Relaxed structures from a DFT study of the reaction O-H* + AlCl3 → O-AlCl2* + HCl (first ligand exchange) on amorphous HfO2 with 6.7 OH per nm²

They can include metastable forms and reference structures, such as a clean host or a free molecule. Learned potentials proposed many of the starting structures, and made any amorphous part.

A slab (AlCl3H14Hf28O63), relaxed in r2SCAN+rVV10 with the first 49 atoms held:
109
Lattice="11.0452 0 0 -0.3012 10.8186 0 0 0 27.5" pbc="T T F"
H 3.936 6.808 6
O 4.147 7.473 6.655
H 0.503 1.544 7.021
H 2.618 3.776 7.005
O 1.034 0.885 7.479
O 1.971 3.436 7.627
H 6.892 8.544 7.691
O 1.544 9.102 7.869
O 9.528 8.735 8.066
Hf 3.057 7.979 8.209
H 4.377 10.627 8.22
O 2.018 6.307 8.3
O 4.565 9.685 8.312
O 6.901 8.257 8.61
Hf -0.088 9.996 8.559
O 10.165 4.413 8.75
Hf 2.333 1.742 8.914
O 4.261 1.958 8.916
Hf 1.026 4.792 8.981
H 6.879 6.044 8.958
O 9.872 0.572 9.287
O 6.962 5.309 9.578
O 7.571 2.533 9.751
Hf 8.725 8.243 9.782
O 1.72 0.124 9.932
Hf 5.617 9.168 10.042
O 1.548 3.061 10.13
Hf 8.717 4.309 10.109
O 3.958 7.954 10.117
Hf 5.618 2.347 10.356
O 9.403 6.454 10.389
O 10.53 9.066 10.431
O 5.564 0.263 10.567
Hf 8.797 1.012 10.78
O 7.66 9.826 10.836
O 0.983 5.385 10.872
O 5.046 4.194 10.951
O 6.887 7.56 10.973
O 9.74 2.813 11.215
Hf 6.206 5.764 11.69
O 1.466 8.172 11.661
Hf 0.733 10.249 11.7
Hf -0.152 6.857 11.828
Hf 0.517 3.438 11.92
O 7.726 4.499 11.956
O 4.279 2.079 12.061
O 6.846 1.814 12.203
Hf 3.387 7.977 12.179
O 5.192 9.052 12.168
O 9.96 0.178 12.25
O 0.989 1.483 12.335
O 4.173 6.117 12.334
O 2.794 10.184 12.549
Hf 5.171 0.302 12.645
O 10.287 5.043 12.581
Hf 4.027 3.988 12.778
O 9.4 8.107 12.836
Hf 7.384 8.681 12.764
O 2.079 3.92 13.157
O 6.773 6.856 13.455
O 6.71 10.446 13.519
Hf 7.472 3.122 13.596
O 5.785 4.286 13.589
O 0.445 9.903 13.727
O 0.407 6.859 13.907
Hf 10.77 1.068 13.972
O -0.079 3.156 14.194
O 3.011 8.122 14.248
O 8.843 1.74 14.309
O 4.437 0.128 14.531
Hf 10.253 5.145 14.564
O 8.286 4.72 14.798
H 5.723 4.992 14.822
Hf 10.162 8.611 14.798
Hf 2.245 10.095 14.754
O 7.863 8.7 14.937
O 6.502 1.871 14.992
O 3.197 5.256 15.024
O 1.546 1.237 15.064
O 3.885 2.896 15.145
Hf 1.855 3.323 15.139
Hf 7.884 0.142 15.193
O 9.594 10.52 15.312
Hf 7.502 6.618 15.356
Hf 1.912 6.817 15.369
O 9.514 6.816 15.602
O 0.756 5.031 15.812
O 5.814 5.439 15.75
O 0.986 8.637 15.86
Hf 4.885 1.393 16.046
O 3.092 10.749 16.694
O 6.519 0.121 16.777
Hf 4.181 4.759 16.774
O 2.411 3.584 17.209
O 2.922 6.491 17.205
O 7.127 6.953 17.402
O 5.077 2.918 17.493
H 6.123 10.284 17.493
H 2.508 10.8 17.456
H 1.715 4.092 17.641
H 6.383 6.349 17.746
H 3.058 7.086 17.946
Cl 9.046 9.378 18.062
H 5.632 3.039 18.268
O 5.189 5.511 18.378
Al 7.602 7.978 18.778
H 4.919 6.031 19.137
Cl 5.749 9.01 19.252
Cl 8.251 6.779 20.383

A slab (AlCl3H14Hf28O63), relaxed in r2SCAN+rVV10 with the first 49 atoms held:
109
Lattice="11.0452 0 0 -0.3012 10.8186 0 0 0 27.5" pbc="T T F"
H 3.936 6.808 6
O 4.147 7.473 6.655
H 0.503 1.544 7.021
H 2.618 3.776 7.005
O 1.034 0.885 7.479
O 1.971 3.436 7.627
H 6.892 8.544 7.691
O 1.544 9.102 7.869
O 9.528 8.735 8.066
Hf 3.057 7.979 8.209
H 4.377 10.627 8.22
O 2.018 6.307 8.3
O 4.565 9.685 8.312
O 6.901 8.257 8.61
Hf -0.088 9.996 8.559
O 10.165 4.413 8.75
Hf 2.333 1.742 8.914
O 4.261 1.958 8.916
Hf 1.026 4.792 8.981
H 6.879 6.044 8.958
O 9.872 0.572 9.287
O 6.962 5.309 9.578
O 7.571 2.533 9.751
Hf 8.725 8.243 9.782
O 1.72 0.124 9.932
Hf 5.617 9.168 10.042
O 1.548 3.061 10.13
Hf 8.717 4.309 10.109
O 3.958 7.954 10.117
Hf 5.618 2.347 10.356
O 9.403 6.454 10.389
O 10.53 9.066 10.431
O 5.564 0.263 10.567
Hf 8.797 1.012 10.78
O 7.66 9.826 10.836
O 0.983 5.385 10.872
O 5.046 4.194 10.951
O 6.887 7.56 10.973
O 9.74 2.813 11.215
Hf 6.206 5.764 11.69
O 1.466 8.172 11.661
Hf 0.733 10.249 11.7
Hf -0.152 6.857 11.828
Hf 0.517 3.438 11.92
O 7.726 4.499 11.956
O 4.279 2.079 12.061
O 6.846 1.814 12.203
Hf 3.387 7.977 12.179
O 5.192 9.052 12.168
O 9.96 0.17 12.252
O 0.984 1.476 12.332
O 4.163 6.112 12.319
Hf 5.175 0.303 12.644
O 10.293 5.037 12.586
O 2.796 10.178 12.559
Hf 4.012 4.006 12.741
O 9.407 8.098 12.836
Hf 7.387 8.675 12.768
O 2.082 3.858 13.165
O 6.744 6.867 13.46
O 6.7 10.442 13.517
Hf 7.47 3.12 13.606
O 5.762 4.254 13.573
O 0.446 9.896 13.733
O 0.419 6.854 13.909
Hf 10.776 1.06 13.974
O -0.082 3.146 14.216
O 3.031 8.107 14.247
O 8.844 1.727 14.282
O 4.431 0.162 14.536
Hf 10.242 5.139 14.57
O 8.283 4.694 14.81
H 5.727 4.959 14.791
Hf 10.161 8.603 14.814
Hf 2.251 10.089 14.753
O 7.894 8.722 14.914
O 6.507 1.867 15.013
O 3.194 5.199 14.982
O 1.565 1.227 15.063
Hf 7.903 0.136 15.178
Hf 1.842 3.313 15.16
O 3.893 2.895 15.316
O 9.609 10.528 15.338
Hf 7.48 6.635 15.391
Hf 1.925 6.811 15.366
O 9.505 6.803 15.588
O 5.811 5.385 15.728
O 0.758 5.035 15.814
O 1.015 8.618 15.859
Hf 4.922 1.342 16.094
Hf 4.186 4.665 16.699
O 3.122 10.696 16.703
O 6.593 0.116 16.806
O 2.377 3.601 17.241
O 3.018 6.434 17.16
O 7.007 7.107 17.277
H 2.563 10.685 17.486
O 5.106 2.886 17.572
H 6.257 10.314 17.564
H 1.7 4.147 17.659
H 6.026 6.298 17.859
H 3.222 6.969 17.931
Cl 9.423 9.033 18.079
H 5.818 2.945 18.214
O 5.286 5.654 18.314
Al 7.693 7.903 18.661
H 5.692 5.342 19.131
Cl 6.175 9.265 19.406
Cl 8.049 6.384 20.127

A slab (AlCl3H14Hf28O63), relaxed in r2SCAN+rVV10 with the first 49 atoms held:
109
Lattice="11.0452 0 0 -0.3012 10.8186 0 0 0 27.5" pbc="T T F"
H 3.936 6.808 6
O 4.147 7.473 6.655
H 0.503 1.544 7.021
H 2.618 3.776 7.005
O 1.034 0.885 7.479
O 1.971 3.436 7.627
H 6.892 8.544 7.691
O 1.544 9.102 7.869
O 9.528 8.735 8.066
Hf 3.057 7.979 8.209
H 4.377 10.627 8.22
O 2.018 6.307 8.3
O 4.565 9.685 8.312
O 6.901 8.257 8.61
Hf -0.088 9.996 8.559
O 10.165 4.413 8.75
Hf 2.333 1.742 8.914
O 4.261 1.958 8.916
Hf 1.026 4.792 8.981
H 6.879 6.044 8.958
O 9.872 0.572 9.287
O 6.962 5.309 9.578
O 7.571 2.533 9.751
Hf 8.725 8.243 9.782
O 1.72 0.124 9.932
Hf 5.617 9.168 10.042
O 1.548 3.061 10.13
Hf 8.717 4.309 10.109
O 3.958 7.954 10.117
Hf 5.618 2.347 10.356
O 9.403 6.454 10.389
O 10.53 9.066 10.431
O 5.564 0.263 10.567
Hf 8.797 1.012 10.78
O 7.66 9.826 10.836
O 0.983 5.385 10.872
O 5.046 4.194 10.951
O 6.887 7.56 10.973
O 9.74 2.813 11.215
Hf 6.206 5.764 11.69
O 1.466 8.172 11.661
Hf 0.733 10.249 11.7
Hf -0.152 6.857 11.828
Hf 0.517 3.438 11.92
O 7.726 4.499 11.956
O 4.279 2.079 12.061
O 6.846 1.814 12.203
Hf 3.387 7.977 12.179
O 5.192 9.052 12.168
O 9.95 0.158 12.266
O 0.974 1.473 12.337
O 4.174 6.11 12.329
O 2.799 10.171 12.546
Hf 5.15 0.301 12.634
O 10.3 5.035 12.596
Hf 7.384 8.704 12.742
Hf 4.028 4.007 12.774
O 9.408 8.089 12.785
O 2.091 3.847 13.161
O 6.735 6.887 13.469
O 6.679 10.458 13.498
Hf 7.478 3.121 13.616
O 5.773 4.247 13.629
O 0.453 9.9 13.73
O 0.391 6.872 13.912
Hf 10.785 1.057 13.989
O -0.078 3.149 14.234
O 3.027 8.106 14.238
O 8.857 1.721 14.26
O 4.405 0.198 14.522
Hf 10.226 5.153 14.58
Hf 10.159 8.593 14.747
O 8.28 4.7 14.799
O 7.958 8.768 14.817
Hf 2.251 10.083 14.764
H 5.831 4.855 14.953
O 3.218 5.176 14.981
Hf 7.917 0.125 15.146
O 1.573 1.22 15.067
O 6.562 1.865 15.105
Hf 1.847 3.307 15.163
O 3.911 2.87 15.328
Hf 7.421 6.703 15.369
Hf 1.935 6.802 15.368
O 9.635 10.517 15.392
O 9.456 6.838 15.614
O 0.764 5.054 15.799
O 5.899 5.298 15.881
O 1.008 8.601 15.858
Hf 4.944 1.298 16.114
Hf 4.162 4.626 16.726
O 3.145 10.632 16.698
O 6.241 10.687 16.698
O 6.618 7.734 16.885
H 6.157 9.757 16.994
O 3.058 6.446 17.12
O 2.357 3.577 17.233
H 6.004 7.364 17.527
H 2.665 10.496 17.52
O 5.05 2.794 17.615
H 1.733 4.091 17.761
H 3.184 7.063 17.863
H 5.137 2.743 18.57
O 5.069 5.378 18.575
H 5.965 5.054 18.719
Cl 4.086 8.184 19.52
Al 4.361 6.115 20.074
Cl 2.482 5.154 20.307
Cl 5.807 5.789 21.566

A slab (AlCl3H14Hf28O63), relaxed in r2SCAN+rVV10 with the first 49 atoms held:
109
Lattice="11.0452 0 0 -0.3012 10.8186 0 0 0 27.5" pbc="T T F"
H 3.936 6.808 6
O 4.146 7.474 6.655
H 0.503 1.544 7.021
H 2.618 3.776 7.006
O 1.034 0.885 7.479
O 1.971 3.436 7.627
H 6.892 8.544 7.691
O 1.544 9.102 7.87
O 9.528 8.735 8.066
Hf 3.057 7.979 8.209
H 4.377 10.627 8.22
O 2.018 6.307 8.3
O 4.565 9.685 8.312
O 6.901 8.256 8.61
Hf -0.088 9.996 8.558
O 10.165 4.413 8.75
Hf 2.333 1.742 8.914
O 4.261 1.958 8.916
Hf 1.026 4.792 8.981
H 6.879 6.044 8.958
O 9.872 0.572 9.287
O 6.962 5.309 9.578
O 7.57 2.533 9.751
Hf 8.725 8.243 9.782
O 1.72 0.124 9.932
Hf 5.617 9.168 10.042
O 1.548 3.061 10.13
Hf 8.717 4.309 10.109
O 3.958 7.954 10.117
Hf 5.618 2.347 10.356
O 9.403 6.454 10.39
O 10.53 9.066 10.431
O 5.564 0.263 10.567
Hf 8.797 1.012 10.78
O 7.66 9.826 10.836
O 0.983 5.385 10.872
O 5.046 4.194 10.951
O 6.887 7.56 10.973
O 9.74 2.813 11.216
Hf 6.206 5.764 11.69
O 1.466 8.172 11.661
Hf 0.732 10.249 11.7
Hf -0.152 6.857 11.828
Hf 0.517 3.438 11.92
O 7.726 4.499 11.956
O 4.279 2.08 12.061
O 6.846 1.814 12.203
Hf 3.387 7.977 12.179
O 5.192 9.052 12.168
O 9.955 0.174 12.254
O 0.982 1.477 12.332
O 4.171 6.116 12.325
Hf 5.168 0.303 12.645
O 10.291 5.039 12.583
O 2.795 10.182 12.553
Hf 4.018 4.004 12.758
O 9.403 8.101 12.838
Hf 7.392 8.686 12.76
O 2.083 3.875 13.161
O 6.762 6.861 13.452
O 6.708 10.447 13.508
Hf 7.468 3.118 13.6
O 5.771 4.266 13.584
O 0.444 9.899 13.73
O 0.409 6.854 13.912
Hf 10.778 1.065 13.977
O -0.076 3.152 14.211
O 3.024 8.111 14.243
O 8.847 1.738 14.296
O 4.439 0.133 14.538
Hf 10.251 5.142 14.567
O 8.28 4.713 14.791
H 5.72 4.975 14.817
Hf 10.167 8.604 14.817
Hf 2.247 10.088 14.757
O 7.871 8.71 14.924
O 6.504 1.861 14.999
O 3.199 5.213 14.998
O 1.562 1.23 15.061
Hf 7.895 0.142 15.176
Hf 1.858 3.325 15.16
O 3.897 2.889 15.272
Hf 7.482 6.622 15.342
O 9.599 10.523 15.33
Hf 1.935 6.802 15.372
O 9.493 6.804 15.596
O 5.818 5.415 15.744
O 0.758 5.035 15.816
O 1.002 8.626 15.855
Hf 4.908 1.354 16.078
O 3.11 10.712 16.702
O 6.585 0.119 16.803
Hf 4.196 4.694 16.769
O 2.392 3.589 17.238
O 2.982 6.465 17.164
O 6.981 7.108 17.331
H 2.54 10.727 17.477
O 5.1 2.871 17.56
H 6.248 10.324 17.562
H 1.715 4.113 17.682
H 6.215 6.536 17.685
H 3.181 6.953 17.968
Cl 9.384 9.034 18.051
H 5.719 2.905 18.293
O 5.11 5.607 18.362
Al 7.695 7.923 18.744
H 5.591 5.253 19.113
Cl 6.172 9.278 19.449
Cl 8.118 6.407 20.167

A slab (AlCl2H13Hf28O63), relaxed in r2SCAN+rVV10 with the first 49 atoms held:
107
Lattice="11.0452 0 0 -0.3012 10.8186 0 0 0 27.5" pbc="T T F"
H 3.936 6.808 6
O 4.147 7.473 6.655
H 0.503 1.544 7.021
H 2.618 3.776 7.005
O 1.034 0.885 7.479
O 1.971 3.436 7.627
H 6.892 8.544 7.691
O 1.544 9.102 7.869
O 9.528 8.735 8.066
Hf 3.057 7.979 8.209
H 4.377 10.627 8.22
O 2.018 6.307 8.3
O 4.565 9.685 8.312
O 6.901 8.257 8.61
Hf -0.088 9.996 8.559
O 10.165 4.413 8.75
Hf 2.333 1.742 8.914
O 4.261 1.958 8.916
Hf 1.026 4.792 8.981
H 6.879 6.044 8.958
O 9.872 0.572 9.287
O 6.962 5.309 9.578
O 7.571 2.533 9.751
Hf 8.725 8.243 9.782
O 1.72 0.124 9.932
Hf 5.617 9.168 10.042
O 1.548 3.061 10.13
Hf 8.717 4.309 10.109
O 3.958 7.954 10.117
Hf 5.618 2.347 10.356
O 9.403 6.454 10.389
O 10.53 9.066 10.431
O 5.564 0.263 10.567
Hf 8.797 1.012 10.78
O 7.66 9.826 10.836
O 0.983 5.385 10.872
O 5.046 4.194 10.951
O 6.887 7.56 10.973
O 9.74 2.813 11.215
Hf 6.206 5.764 11.69
O 1.466 8.172 11.661
Hf 0.733 10.249 11.7
Hf -0.152 6.857 11.828
Hf 0.517 3.438 11.92
O 7.726 4.499 11.956
O 4.279 2.079 12.061
O 6.846 1.814 12.203
Hf 3.387 7.977 12.179
O 5.192 9.052 12.168
O 9.957 0.163 12.261
O 0.977 1.475 12.338
O 4.164 6.111 12.321
Hf 5.16 0.302 12.635
O 10.297 5.035 12.591
O 2.799 10.175 12.553
Hf 4.016 4.008 12.751
O 9.406 8.091 12.802
Hf 7.373 8.678 12.76
O 2.084 3.848 13.166
O 6.731 6.877 13.468
O 6.679 10.446 13.515
Hf 7.478 3.122 13.615
O 5.765 4.237 13.595
O 0.452 9.905 13.731
O 0.415 6.864 13.9
Hf 10.78 1.055 13.986
O -0.083 3.145 14.23
O 3.034 8.116 14.245
O 8.848 1.708 14.267
O 4.412 0.213 14.522
Hf 10.238 5.145 14.575
O 8.294 4.688 14.818
H 5.764 4.922 14.848
Hf 10.161 8.595 14.753
Hf 2.254 10.096 14.758
O 7.929 8.746 14.861
O 3.203 5.195 14.974
O 1.568 1.226 15.068
O 6.552 1.868 15.089
Hf 7.905 0.121 15.164
Hf 1.846 3.314 15.163
O 3.892 2.887 15.334
Hf 7.474 6.672 15.416
Hf 1.932 6.815 15.365
O 9.621 10.512 15.39
O 9.513 6.828 15.599
O 0.764 5.046 15.81
O 5.844 5.35 15.781
O 1.006 8.616 15.855
Hf 4.929 1.336 16.109
Hf 4.183 4.668 16.706
O 3.142 10.672 16.689
O 6.251 10.798 16.771
O 3.029 6.457 17.141
O 2.371 3.614 17.248
O 6.97 7.34 17.163
H 6.072 9.987 17.274
H 2.704 10.496 17.526
O 5.099 2.872 17.593
H 1.698 4.169 17.658
H 3.264 7.066 17.856
H 5.859 2.976 18.171
O 5.162 5.515 18.473
Al 6.158 7.033 18.626
Cl 4.7 8.624 18.935
H 5.141 5.022 19.3
Cl 7.33 6.672 20.358

A slab (AlCl2H13Hf28O63), relaxed in r2SCAN+rVV10 with the first 49 atoms held:
107
Lattice="11.0452 0 0 -0.3012 10.8186 0 0 0 27.5" pbc="T T F"
H 3.936 6.808 6
O 4.147 7.473 6.655
H 0.503 1.544 7.021
H 2.618 3.776 7.005
O 1.034 0.885 7.479
O 1.971 3.436 7.627
H 6.892 8.544 7.691
O 1.544 9.102 7.869
O 9.528 8.735 8.066
Hf 3.057 7.979 8.209
H 4.377 10.627 8.22
O 2.018 6.307 8.3
O 4.565 9.685 8.312
O 6.901 8.257 8.61
Hf -0.088 9.996 8.559
O 10.165 4.413 8.75
Hf 2.333 1.742 8.914
O 4.261 1.958 8.916
Hf 1.026 4.792 8.981
H 6.879 6.044 8.958
O 9.872 0.572 9.287
O 6.962 5.309 9.578
O 7.571 2.533 9.751
Hf 8.725 8.243 9.782
O 1.72 0.124 9.932
Hf 5.617 9.168 10.042
O 1.548 3.061 10.13
Hf 8.717 4.309 10.109
O 3.958 7.954 10.117
Hf 5.618 2.347 10.356
O 9.403 6.454 10.389
O 10.53 9.066 10.431
O 5.564 0.263 10.567
Hf 8.797 1.012 10.78
O 7.66 9.826 10.836
O 0.983 5.385 10.872
O 5.046 4.194 10.951
O 6.887 7.56 10.973
O 9.74 2.813 11.215
Hf 6.206 5.764 11.69
O 1.466 8.172 11.661
Hf 0.733 10.249 11.7
Hf -0.152 6.857 11.828
Hf 0.517 3.438 11.92
O 7.726 4.499 11.956
O 4.279 2.079 12.061
O 6.846 1.814 12.203
Hf 3.387 7.977 12.179
O 5.192 9.052 12.168
O 9.941 0.153 12.269
O 0.965 1.466 12.333
O 4.177 6.11 12.326
O 2.8 10.167 12.547
Hf 5.149 0.303 12.632
O 10.3 5.032 12.594
Hf 7.385 8.701 12.742
Hf 4.024 4.018 12.775
O 9.409 8.085 12.785
O 2.093 3.802 13.157
O 6.736 6.884 13.471
O 6.674 10.453 13.503
Hf 7.477 3.12 13.618
O 5.765 4.231 13.654
O 0.456 9.898 13.727
O 0.396 6.866 13.909
Hf 10.779 1.05 13.986
O -0.086 3.144 14.231
O 3.043 8.106 14.241
O 8.853 1.716 14.264
O 4.396 0.229 14.515
Hf 10.234 5.156 14.578
Hf 10.173 8.587 14.746
O 8.282 4.704 14.802
O 7.96 8.762 14.816
Hf 2.255 10.076 14.762
O 3.23 5.147 14.917
H 5.84 4.88 14.969
Hf 7.919 0.117 15.148
O 1.563 1.21 15.069
O 6.566 1.851 15.114
Hf 1.833 3.288 15.159
O 3.883 2.842 15.379
Hf 7.441 6.71 15.376
Hf 1.966 6.792 15.381
O 9.636 10.511 15.391
O 9.473 6.835 15.617
O 0.775 5.044 15.793
O 1.014 8.595 15.848
O 5.897 5.339 15.894
Hf 4.95 1.282 16.129
Hf 4.156 4.605 16.672
O 3.165 10.614 16.691
O 6.258 10.693 16.724
O 6.719 7.735 16.934
H 6.175 9.77 17.039
O 3.049 6.455 17.094
O 2.351 3.58 17.241
H 2.836 10.305 17.54
O 5.16 2.85 17.582
H 6.185 7.376 17.648
H 1.706 4.103 17.732
H 5.951 2.957 18.116
O 4.579 5.38 18.694
Al 3.343 6.691 18.793
Cl 4.202 8.574 19.276
H 4.827 4.82 19.432
Cl 1.736 6.075 20.022

A slab (AlCl2H13Hf28O63), relaxed in r2SCAN+rVV10 with the first 49 atoms held:
107
Lattice="11.0452 0 0 -0.3012 10.8186 0 0 0 27.5" pbc="T T F"
H 3.936 6.808 6
O 4.146 7.474 6.655
H 0.503 1.544 7.021
H 2.618 3.776 7.006
O 1.034 0.885 7.479
O 1.971 3.436 7.627
H 6.892 8.544 7.691
O 1.544 9.102 7.87
O 9.528 8.735 8.066
Hf 3.057 7.979 8.209
H 4.377 10.627 8.22
O 2.018 6.307 8.3
O 4.565 9.685 8.312
O 6.901 8.256 8.61
Hf -0.088 9.996 8.558
O 10.165 4.413 8.75
Hf 2.333 1.742 8.914
O 4.261 1.958 8.916
Hf 1.026 4.792 8.981
H 6.879 6.044 8.958
O 9.872 0.572 9.287
O 6.962 5.309 9.578
O 7.57 2.533 9.751
Hf 8.725 8.243 9.782
O 1.72 0.124 9.932
Hf 5.617 9.168 10.042
O 1.548 3.061 10.13
Hf 8.717 4.309 10.109
O 3.958 7.954 10.117
Hf 5.618 2.347 10.356
O 9.403 6.454 10.39
O 10.53 9.066 10.431
O 5.564 0.263 10.567
Hf 8.797 1.012 10.78
O 7.66 9.826 10.836
O 0.983 5.385 10.872
O 5.046 4.194 10.951
O 6.887 7.56 10.973
O 9.74 2.813 11.216
Hf 6.206 5.764 11.69
O 1.466 8.172 11.661
Hf 0.732 10.249 11.7
Hf -0.152 6.857 11.828
Hf 0.517 3.438 11.92
O 7.726 4.499 11.956
O 4.279 2.08 12.061
O 6.846 1.814 12.203
Hf 3.387 7.977 12.179
O 5.192 9.052 12.168
O 9.956 0.163 12.262
O 0.976 1.475 12.338
O 4.164 6.111 12.322
Hf 5.158 0.302 12.635
O 10.297 5.035 12.591
O 2.799 10.175 12.551
Hf 4.016 4.009 12.75
O 9.407 8.092 12.802
Hf 7.373 8.679 12.76
O 2.085 3.846 13.166
O 6.731 6.877 13.468
O 6.677 10.446 13.516
Hf 7.477 3.122 13.615
O 5.764 4.236 13.595
O 0.452 9.905 13.731
O 0.415 6.864 13.9
Hf 10.779 1.056 13.987
O -0.083 3.146 14.231
O 3.034 8.116 14.245
O 8.847 1.709 14.268
O 4.408 0.216 14.521
Hf 10.238 5.146 14.575
O 8.293 4.688 14.818
H 5.764 4.922 14.849
Hf 10.161 8.595 14.753
Hf 2.253 10.095 14.759
O 7.93 8.745 14.861
O 3.202 5.194 14.975
O 1.566 1.227 15.069
O 6.551 1.868 15.09
Hf 7.905 0.122 15.164
Hf 1.845 3.315 15.165
O 3.891 2.888 15.34
Hf 7.474 6.673 15.416
Hf 1.932 6.815 15.365
O 9.621 10.512 15.39
O 9.513 6.828 15.598
O 0.763 5.047 15.811
O 5.843 5.35 15.782
O 1.006 8.616 15.855
Hf 4.928 1.335 16.11
Hf 4.182 4.667 16.707
O 3.142 10.671 16.69
O 6.251 10.797 16.771
O 3.03 6.458 17.14
O 6.968 7.341 17.164
O 2.37 3.615 17.251
H 6.073 9.985 17.271
H 2.707 10.491 17.527
O 5.101 2.869 17.594
H 1.697 4.172 17.661
H 3.266 7.068 17.855
H 5.863 2.969 18.17
O 5.162 5.514 18.474
Al 6.156 7.034 18.626
Cl 4.695 8.622 18.934
H 5.142 5.02 19.299
Cl 7.325 6.676 20.361

A slab (AlCl2H13Hf28O63), relaxed in r2SCAN+rVV10 with the first 49 atoms held:
107
Lattice="11.0452 0 0 -0.3012 10.8186 0 0 0 27.5" pbc="T T F"
H 3.936 6.808 6
O 4.147 7.473 6.655
H 0.503 1.544 7.021
H 2.618 3.776 7.005
O 1.034 0.885 7.479
O 1.971 3.436 7.627
H 6.892 8.544 7.691
O 1.544 9.102 7.869
O 9.528 8.735 8.066
Hf 3.057 7.979 8.209
H 4.377 10.627 8.22
O 2.018 6.307 8.3
O 4.565 9.685 8.312
O 6.901 8.257 8.61
Hf -0.088 9.996 8.559
O 10.165 4.413 8.75
Hf 2.333 1.742 8.914
O 4.261 1.958 8.916
Hf 1.026 4.792 8.981
H 6.879 6.044 8.958
O 9.872 0.572 9.287
O 6.962 5.309 9.578
O 7.571 2.533 9.751
Hf 8.725 8.243 9.782
O 1.72 0.124 9.932
Hf 5.617 9.168 10.042
O 1.548 3.061 10.13
Hf 8.717 4.309 10.109
O 3.958 7.954 10.117
Hf 5.618 2.347 10.356
O 9.403 6.454 10.389
O 10.53 9.066 10.431
O 5.564 0.263 10.567
Hf 8.797 1.012 10.78
O 7.66 9.826 10.836
O 0.983 5.385 10.872
O 5.046 4.194 10.951
O 6.887 7.56 10.973
O 9.74 2.813 11.215
Hf 6.206 5.764 11.69
O 1.466 8.172 11.661
Hf 0.733 10.249 11.7
Hf -0.152 6.857 11.828
Hf 0.517 3.438 11.92
O 7.726 4.499 11.956
O 4.279 2.079 12.061
O 6.846 1.814 12.203
Hf 3.387 7.977 12.179
O 5.192 9.052 12.168
O 9.959 0.168 12.263
O 0.978 1.487 12.345
O 4.17 6.116 12.336
O 2.79 10.184 12.543
Hf 5.161 0.3 12.634
O 10.29 5.039 12.613
Hf 7.388 8.702 12.745
Hf 4.037 3.984 12.784
O 9.419 8.09 12.796
O 2.09 3.901 13.149
O 6.732 6.899 13.47
O 6.703 10.468 13.481
Hf 7.468 3.134 13.605
O 5.783 4.284 13.613
O 0.446 9.904 13.723
O 0.405 6.83 13.938
Hf 10.782 1.066 13.991
O 8.87 1.747 14.24
O 3.047 8.129 14.239
O -0.033 3.178 14.259
O 4.454 0.105 14.527
Hf 10.192 5.129 14.6
O 8.262 4.722 14.785
Hf 10.151 8.599 14.756
O 7.944 8.776 14.83
Hf 2.252 10.101 14.755
O 1.597 1.206 15.038
H 5.755 4.899 14.974
Hf 7.919 0.149 15.138
O 6.571 1.873 15.072
O 3.917 2.809 15.105
Hf 1.924 3.249 15.132
O 3.14 5.2 15.057
Hf 1.955 6.86 15.343
Hf 7.398 6.71 15.381
O 9.631 10.526 15.379
O 9.44 6.841 15.605
O 0.997 8.643 15.848
O 5.83 5.35 15.884
O 0.653 5.146 16.008
Hf 4.933 1.333 16.056
O 3.102 10.721 16.696
O 6.227 10.713 16.677
Hf 4.128 4.705 16.866
O 6.627 7.723 16.93
H 6.136 9.784 16.966
O 2.308 3.625 17.174
O 2.963 6.556 17.153
H 2.504 10.794 17.446
O 4.994 2.813 17.535
Cl 10.257 2.969 17.609
Al 0.805 4.413 17.635
H 6.105 7.227 17.572
H 2.74 6.893 18.026
H 5.404 2.941 18.395
O 4.807 5.254 18.638
Cl 0.79 5.694 19.317
H 4.566 5.877 19.322
